Relaxed structures: Im-3m Nb(110) on R-3m GeSb2Te4(0001)

8 cells of Nb(110) on 4 of GeSb2Te4(0001), with [3-31] along [10-10]; the film is strained by +4.0% and −1.5% in the plane and −1.9% along its normal. The learned potential PET-MAD placed the film on the substrate, for up to three pairs of terminations. DFT then relaxed up to 6 Å on each side of the interface, with the rest of the substrate held and the rest of the film rigid, and the same atoms of each slab alone.

The strained slab of Im-3m Nb(110) alone (Nb40), relaxed in r2SCAN+rVV10:
40
Lattice="0 7.3783 0 -8.5197 0 0 0 0 22.4" pbc="T T F"
Nb -2.814 0.284 6.707
Nb -6.008 1.204 6.709
Nb -0.684 2.124 6.708
Nb -3.879 3.048 6.707
Nb -7.074 3.971 6.708
Nb -1.748 4.892 6.708
Nb -4.943 5.814 6.707
Nb -8.139 6.738 6.706
Nb -4.405 0.742 8.913
Nb -7.6 1.664 8.913
Nb -2.276 2.587 8.913
Nb -5.471 3.509 8.912
Nb -0.146 4.431 8.912
Nb -3.341 5.354 8.912
Nb -6.535 6.276 8.912
Nb -1.211 7.198 8.912
Nb -2.803 0.279 11.201
Nb -5.998 1.201 11.201
Nb -0.673 2.124 11.201
Nb -3.868 3.046 11.201
Nb -7.063 3.968 11.201
Nb -1.738 4.89 11.201
Nb -4.933 5.813 11.201
Nb -8.127 6.735 11.201
Nb -4.401 0.743 13.51
Nb -7.596 1.665 13.51
Nb -2.271 2.587 13.51
Nb -5.466 3.509 13.51
Nb -0.141 4.432 13.51
Nb -3.336 5.354 13.51
Nb -6.531 6.276 13.51
Nb -1.206 7.198 13.51
Nb -2.806 0.283 15.696
Nb -6 1.206 15.696
Nb -0.676 2.128 15.696
Nb -3.87 3.05 15.696
Nb -7.065 3.972 15.696
Nb -1.741 4.895 15.696
Nb -4.935 5.817 15.696
Nb -8.13 6.739 15.696
